Relaxed structures from a DFT study of a neutral Si atom on Al's site in clean AlN(10-10)

They can include metastable forms and reference structures, such as a clean host or a free molecule. Learned potentials proposed many of the starting structures, and made any amorphous part.

A slab (Al79H16N80Si, net moment 1 μB), relaxed in r2SCAN+rVV10 with the first 48 atoms held:
176
Lattice="12.4152 0 0 0 9.9456 0 0 0 25" pbc="T T F"
H 0 4.48 6
H 3.104 4.48 6
H 6.208 4.48 6
H 9.311 4.48 6
H 0 9.453 6
H 3.104 9.453 6
H 6.208 9.453 6
H 9.311 9.453 6
H 0 2.213 6.542
H 3.104 2.213 6.542
H 6.208 2.213 6.542
H 9.311 2.213 6.542
H 0 7.186 6.542
H 3.104 7.186 6.542
H 6.208 7.186 6.542
H 9.311 7.186 6.542
Al 0 0 7.501
Al 3.104 0 7.501
Al 6.208 0 7.501
Al 9.311 0 7.501
N 0 1.898 7.501
N 3.104 1.898 7.501
N 6.208 1.898 7.501
N 9.311 1.898 7.501
Al 0 4.973 7.501
Al 3.104 4.973 7.501
Al 6.208 4.973 7.501
Al 9.311 4.973 7.501
N 0 6.871 7.501
N 3.104 6.871 7.501
N 6.208 6.871 7.501
N 9.311 6.871 7.501
Al 1.552 2.486 8.397
Al 4.656 2.486 8.397
Al 7.76 2.486 8.397
Al 10.863 2.486 8.397
N 1.552 4.385 8.397
N 4.656 4.385 8.397
N 7.76 4.385 8.397
N 10.863 4.385 8.397
Al 1.552 7.459 8.397
Al 4.656 7.459 8.397
Al 7.76 7.459 8.397
Al 10.863 7.459 8.397
N 1.552 9.357 8.397
N 4.656 9.357 8.397
N 7.76 9.357 8.397
N 10.863 9.357 8.397
N 1.553 1.878 10.176
N 4.656 1.881 10.176
N 7.758 1.878 10.176
N 10.863 1.879 10.175
Al 1.551 4.949 10.183
Al 4.656 4.949 10.182
Al 7.76 4.949 10.183
Al 10.863 4.948 10.183
N 1.554 6.854 10.175
N 4.656 6.853 10.173
N 7.758 6.854 10.175
N 10.863 6.853 10.174
Al 1.554 9.921 10.186
Al 4.656 9.925 10.183
Al 7.758 9.921 10.186
Al 10.863 9.922 10.183
Al -0.001 2.47 11.083
Al 3.103 2.473 11.079
Al 6.209 2.473 11.079
Al 9.312 2.47 11.083
N 0 4.366 11.084
N 3.104 4.368 11.086
N 6.207 4.368 11.086
N 9.311 4.366 11.083
Al -0.001 7.444 11.079
Al 3.105 7.441 11.079
Al 6.206 7.441 11.079
Al 9.312 7.444 11.079
N 0.002 9.339 11.087
N 3.113 9.338 11.101
N 6.198 9.338 11.101
N 9.31 9.339 11.086
N 0.002 1.878 12.874
N 3.104 1.876 12.871
N 6.207 1.876 12.871
N 9.31 1.878 12.873
Al 3.104 4.948 12.879
Al 6.207 4.948 12.879
Al 9.314 4.95 12.876
Al 12.413 4.95 12.876
N 0.001 6.851 12.866
N 3.111 6.857 12.87
N 6.2 6.857 12.87
N 9.311 6.851 12.866
Al 3.089 9.933 12.885
Al 6.222 9.933 12.885
Al 9.314 9.926 12.878
Al 12.412 9.926 12.879
Al 1.551 2.474 13.773
Al 4.656 2.46 13.755
Al 7.761 2.474 13.772
Al 10.863 2.469 13.774
N 4.655 4.347 13.767
N 1.552 4.368 13.761
N 7.76 4.368 13.76
N 10.863 4.363 13.764
Al 1.549 7.439 13.761
Al 4.656 7.426 13.773
Al 7.762 7.439 13.76
Al 10.863 7.442 13.762
N 1.553 9.335 13.767
N 7.759 9.335 13.766
N 10.863 9.337 13.767
N 4.656 9.367 13.861
N 4.656 1.761 15.546
N 4.655 6.829 15.544
N 1.563 1.871 15.562
N 7.75 1.87 15.559
N 10.863 1.872 15.57
Al 1.557 4.933 15.573
Al 4.656 4.929 15.573
Al 7.755 4.933 15.572
Al 10.863 4.937 15.574
N 10.863 6.846 15.551
N 1.56 6.851 15.552
N 7.752 6.851 15.551
Al 1.558 9.926 15.565
Si 4.656 9.923 15.566
Al 7.753 9.926 15.564
Al 10.863 9.915 15.577
Al 0.009 2.474 16.438
Al 9.301 2.474 16.44
N 3.111 4.333 16.418
N 6.201 4.334 16.417
N 0.002 4.361 16.439
N 9.309 4.36 16.438
Al 0.001 7.445 16.416
Al 3.117 7.438 16.409
Al 6.194 7.438 16.408
Al 9.31 7.445 16.416
N 0.015 9.333 16.438
N 9.296 9.333 16.438
N 3.2 9.363 16.374
N 6.111 9.362 16.372
Al 3.115 2.455 16.471
Al 6.2 2.456 16.468
N 3.092 6.8 18.204
N 6.219 6.8 18.203
N 9.316 6.81 18.24
N 12.411 6.81 18.241
N 0.01 1.845 18.271
N 3.131 1.849 18.262
N 6.183 1.848 18.251
N 9.298 1.846 18.272
Al 0.002 4.908 18.322
Al 3.114 4.891 18.303
Al 6.198 4.892 18.302
Al 9.309 4.907 18.321
Al 0.005 9.894 18.322
Al 9.305 9.895 18.322
Al 3.137 9.919 18.377
Al 6.175 9.919 18.375
Al 1.585 2.57 18.939
Al 10.862 2.576 18.91
Al 1.558 7.532 18.873
Al 4.656 7.473 18.887
Al 7.753 7.531 18.873
Al 10.863 7.548 18.889
Al 7.722 2.568 18.951
N 1.566 9.283 19.032
N 7.745 9.282 19.031
N 1.554 4.331 19.065
N 7.756 4.331 19.063
N 10.863 4.329 19.079
N 4.656 4.369 19.054
N 4.656 9.22 19.064
N 10.863 9.3 19.069
Al 4.664 2.562 19.244

A slab (Al79H16N80Si, net moment 1 μB), relaxed in r2SCAN+rVV10 with the first 48 atoms held:
176
Lattice="12.4152 0 0 0 9.9456 0 0 0 25" pbc="T T F"
H 0 4.48 6
H 3.104 4.48 6
H 6.208 4.48 6
H 9.311 4.48 6
H 0 9.453 6
H 3.104 9.453 6
H 6.208 9.453 6
H 9.311 9.453 6
H 0 2.213 6.542
H 3.104 2.213 6.542
H 6.208 2.213 6.542
H 9.311 2.213 6.542
H 0 7.186 6.542
H 3.104 7.186 6.542
H 6.208 7.186 6.542
H 9.311 7.186 6.542
Al 0 0 7.501
Al 3.104 0 7.501
Al 6.208 0 7.501
Al 9.311 0 7.501
N 0 1.898 7.501
N 3.104 1.898 7.501
N 6.208 1.898 7.501
N 9.311 1.898 7.501
Al 0 4.973 7.501
Al 3.104 4.973 7.501
Al 6.208 4.973 7.501
Al 9.311 4.973 7.501
N 0 6.871 7.501
N 3.104 6.871 7.501
N 6.208 6.871 7.501
N 9.311 6.871 7.501
Al 1.552 2.486 8.397
Al 4.656 2.486 8.397
Al 7.76 2.486 8.397
Al 10.863 2.486 8.397
N 1.552 4.385 8.397
N 4.656 4.385 8.397
N 7.76 4.385 8.397
N 10.863 4.385 8.397
Al 1.552 7.459 8.397
Al 4.656 7.459 8.397
Al 7.76 7.459 8.397
Al 10.863 7.459 8.397
N 1.552 9.357 8.397
N 4.656 9.357 8.397
N 7.76 9.357 8.397
N 10.863 9.357 8.397
N 1.552 1.874 10.174
N 4.656 1.874 10.174
N 7.759 1.878 10.173
N 10.864 1.878 10.173
Al 1.552 4.946 10.184
Al 4.656 4.946 10.184
Al 7.763 4.948 10.183
Al 10.86 4.948 10.183
N 1.56 6.86 10.175
N 4.648 6.86 10.175
N 7.759 6.852 10.171
N 10.864 6.852 10.171
Al 1.534 9.927 10.185
Al 4.674 9.927 10.185
Al 7.765 9.922 10.184
Al 10.858 9.922 10.184
Al 3.104 2.459 11.067
Al 6.214 2.475 11.082
Al 9.311 2.469 11.089
Al 12.409 2.475 11.082
N 3.104 4.346 11.085
N 0.001 4.368 11.079
N 6.207 4.368 11.079
N 9.311 4.364 11.082
Al 3.104 7.426 11.091
Al 6.212 7.438 11.08
Al 9.311 7.441 11.082
Al 12.411 7.438 11.08
N 0.001 9.334 11.079
N 6.206 9.334 11.079
N 9.311 9.337 11.085
N 3.104 9.368 11.177
N 3.104 1.765 12.857
N 0.001 1.87 12.861
N 6.206 1.871 12.861
N 9.311 1.872 12.873
Al 0 4.945 12.879
Al 3.104 4.94 12.877
Al 6.208 4.945 12.878
Al 9.311 4.947 12.88
N 3.104 6.833 12.857
N 9.311 6.849 12.863
N 0.009 6.854 12.864
N 6.199 6.855 12.864
Si 3.104 9.929 12.872
Al 6.209 9.929 12.864
Al 9.312 9.92 12.885
Al 12.414 9.928 12.864
N 1.559 4.34 13.743
N 4.649 4.34 13.743
N 1.647 9.362 13.695
N 4.561 9.363 13.695
Al 1.536 2.455 13.778
Al 4.671 2.455 13.778
Al 7.76 2.465 13.782
Al 10.864 2.465 13.782
N 7.757 4.359 13.756
N 10.866 4.359 13.755
Al 1.564 7.422 13.756
Al 4.644 7.422 13.756
Al 7.759 7.434 13.768
Al 10.864 7.434 13.768
N 7.742 9.332 13.758
N 10.881 9.332 13.758
N 1.556 1.861 15.539
N 4.651 1.862 15.54
N 1.551 6.84 15.528
N 4.657 6.841 15.527
N 7.76 6.835 15.545
N 10.863 6.835 15.545
N 7.751 1.868 15.566
N 10.873 1.868 15.565
Al 1.552 4.927 15.571
Al 4.655 4.927 15.57
Al 7.759 4.928 15.577
Al 10.865 4.928 15.577
Al 1.57 9.921 15.593
Al 4.637 9.921 15.593
Al 7.755 9.914 15.581
Al 10.869 9.914 15.581
Al 9.313 2.465 16.44
N 0.002 4.348 16.422
N 6.205 4.349 16.424
N 9.311 4.35 16.434
N 3.105 4.355 16.409
Al 0.001 7.437 16.416
Al 3.104 7.432 16.417
Al 6.206 7.437 16.416
Al 9.312 7.438 16.419
N 0.013 9.323 16.413
N 3.104 9.311 16.426
N 6.194 9.323 16.414
N 9.312 9.325 16.43
Al 0.024 2.463 16.466
Al 3.101 2.473 16.45
Al 6.185 2.464 16.462
N 3.102 1.828 18.203
N 3.106 6.787 18.213
N 6.212 6.793 18.225
N 9.311 6.8 18.239
N 12.409 6.791 18.223
N 0.031 1.837 18.274
N 6.179 1.836 18.275
N 9.312 1.833 18.266
Al 0.011 4.886 18.315
Al 3.103 4.885 18.305
Al 6.197 4.888 18.316
Al 9.312 4.898 18.323
Al 0.017 9.89 18.341
Al 3.102 9.893 18.345
Al 6.192 9.889 18.338
Al 9.312 9.881 18.326
Al 7.742 2.56 18.916
Al 10.887 2.559 18.918
Al 1.555 7.499 18.885
Al 4.652 7.507 18.885
Al 7.755 7.531 18.885
Al 10.869 7.531 18.884
N 1.555 4.325 19.043
N 4.652 4.321 19.047
Al 1.61 2.531 19.126
Al 4.595 2.533 19.084
N 7.758 4.317 19.068
N 10.865 4.316 19.068
N 1.555 9.246 19.057
N 4.652 9.254 19.06
N 7.756 9.282 19.059
N 10.868 9.281 19.059

A slab (Al79H16N80Si, net moment 1 μB), relaxed in r2SCAN+rVV10 with the first 48 atoms held:
176
Lattice="12.4152 0 0 0 9.9456 0 0 0 25" pbc="T T F"
H 0 4.48 6
H 3.104 4.48 6
H 6.208 4.48 6
H 9.311 4.48 6
H 0 9.453 6
H 3.104 9.453 6
H 6.208 9.453 6
H 9.311 9.453 6
H 0 2.213 6.542
H 3.104 2.213 6.542
H 6.208 2.213 6.542
H 9.311 2.213 6.542
H 0 7.186 6.542
H 3.104 7.186 6.542
H 6.208 7.186 6.542
H 9.311 7.186 6.542
Al 0 0 7.501
Al 3.104 0 7.501
Al 6.208 0 7.501
Al 9.311 0 7.501
N 0 1.898 7.501
N 3.104 1.898 7.501
N 6.208 1.898 7.501
N 9.311 1.898 7.501
Al 0 4.973 7.501
Al 3.104 4.973 7.501
Al 6.208 4.973 7.501
Al 9.311 4.973 7.501
N 0 6.871 7.501
N 3.104 6.871 7.501
N 6.208 6.871 7.501
N 9.311 6.871 7.501
Al 1.552 2.486 8.397
Al 4.656 2.486 8.397
Al 7.76 2.486 8.397
Al 10.863 2.486 8.397
N 1.552 4.385 8.397
N 4.656 4.385 8.397
N 7.76 4.385 8.397
N 10.863 4.385 8.397
Al 1.552 7.459 8.397
Al 4.656 7.459 8.397
Al 7.76 7.459 8.397
Al 10.863 7.459 8.397
N 1.552 9.357 8.397
N 4.656 9.357 8.397
N 7.76 9.357 8.397
N 10.863 9.357 8.397
N 1.552 1.874 10.174
N 4.656 1.874 10.174
N 7.759 1.878 10.173
N 10.864 1.878 10.173
Al 1.552 4.946 10.184
Al 4.656 4.946 10.184
Al 7.763 4.948 10.184
Al 10.86 4.948 10.183
N 1.56 6.86 10.175
N 4.647 6.86 10.175
N 7.759 6.852 10.171
N 10.864 6.852 10.171
Al 1.534 9.927 10.185
Al 4.674 9.927 10.185
Al 7.765 9.922 10.184
Al 10.858 9.922 10.184
Al 3.104 2.458 11.067
Al 6.214 2.475 11.082
Al 9.311 2.469 11.089
Al 12.409 2.475 11.082
N 3.104 4.346 11.085
N 0.001 4.368 11.079
N 6.206 4.368 11.079
N 9.312 4.364 11.082
Al 3.104 7.426 11.091
Al 6.212 7.438 11.08
Al 9.311 7.441 11.082
Al 12.411 7.438 11.08
N 0.001 9.334 11.079
N 6.206 9.334 11.079
N 9.311 9.337 11.085
N 3.104 9.368 11.177
N 3.104 1.765 12.857
N 0.001 1.87 12.861
N 6.206 1.87 12.86
N 9.311 1.872 12.873
Al 0 4.945 12.878
Al 3.104 4.94 12.877
Al 6.207 4.945 12.879
Al 9.311 4.947 12.88
N 3.104 6.832 12.857
N 9.312 6.849 12.863
N 0.009 6.854 12.864
N 6.199 6.854 12.864
Si 3.104 9.929 12.872
Al 6.209 9.928 12.864
Al 9.311 9.92 12.885
Al 12.414 9.929 12.864
N 1.559 4.34 13.743
N 4.648 4.34 13.743
N 1.647 9.362 13.695
N 4.56 9.362 13.695
Al 1.536 2.454 13.779
Al 4.672 2.454 13.778
Al 7.759 2.464 13.782
Al 10.863 2.464 13.782
N 7.757 4.359 13.755
N 10.866 4.359 13.756
Al 1.563 7.422 13.756
Al 4.644 7.421 13.756
Al 7.759 7.434 13.768
Al 10.864 7.434 13.768
N 7.742 9.332 13.758
N 10.881 9.332 13.758
N 1.557 1.862 15.541
N 4.652 1.86 15.539
N 1.551 6.84 15.527
N 4.656 6.84 15.528
N 7.76 6.834 15.545
N 10.863 6.835 15.546
N 7.75 1.868 15.565
N 10.871 1.868 15.566
Al 1.552 4.927 15.57
Al 4.656 4.926 15.571
Al 7.758 4.927 15.577
Al 10.864 4.928 15.577
Al 1.57 9.921 15.592
Al 4.638 9.92 15.593
Al 7.754 9.914 15.581
Al 10.867 9.913 15.581
Al 9.309 2.464 16.44
N 0.002 4.349 16.425
N 6.206 4.347 16.422
N 9.312 4.349 16.434
N 3.103 4.355 16.409
Al 0.001 7.437 16.416
Al 3.104 7.432 16.417
Al 6.207 7.437 16.416
Al 9.311 7.437 16.418
N 0.013 9.323 16.414
N 3.103 9.311 16.426
N 6.195 9.322 16.413
N 9.311 9.324 16.43
Al 0.021 2.464 16.461
Al 3.108 2.472 16.451
Al 6.184 2.462 16.467
N 3.108 1.827 18.205
N 3.1 6.786 18.212
N 6.215 6.79 18.222
N 9.312 6.799 18.239
N 12.411 6.794 18.226
N 0.028 1.836 18.275
N 6.177 1.836 18.274
N 9.31 1.833 18.266
Al 0.01 4.888 18.316
Al 3.106 4.884 18.305
Al 6.197 4.885 18.314
Al 9.31 4.897 18.323
Al 0.015 9.888 18.337
Al 3.107 9.892 18.345
Al 6.191 9.89 18.341
Al 9.31 9.88 18.326
Al 7.735 2.557 18.92
Al 10.88 2.56 18.915
Al 1.556 7.508 18.885
Al 4.653 7.496 18.885
Al 7.754 7.53 18.884
Al 10.867 7.531 18.885
N 1.555 4.32 19.049
N 4.652 4.326 19.044
Al 1.612 2.534 19.073
Al 4.599 2.531 19.135
N 7.758 4.315 19.067
N 10.865 4.316 19.069
N 4.653 9.243 19.056
N 1.555 9.256 19.061
N 7.755 9.28 19.059
N 10.867 9.282 19.059
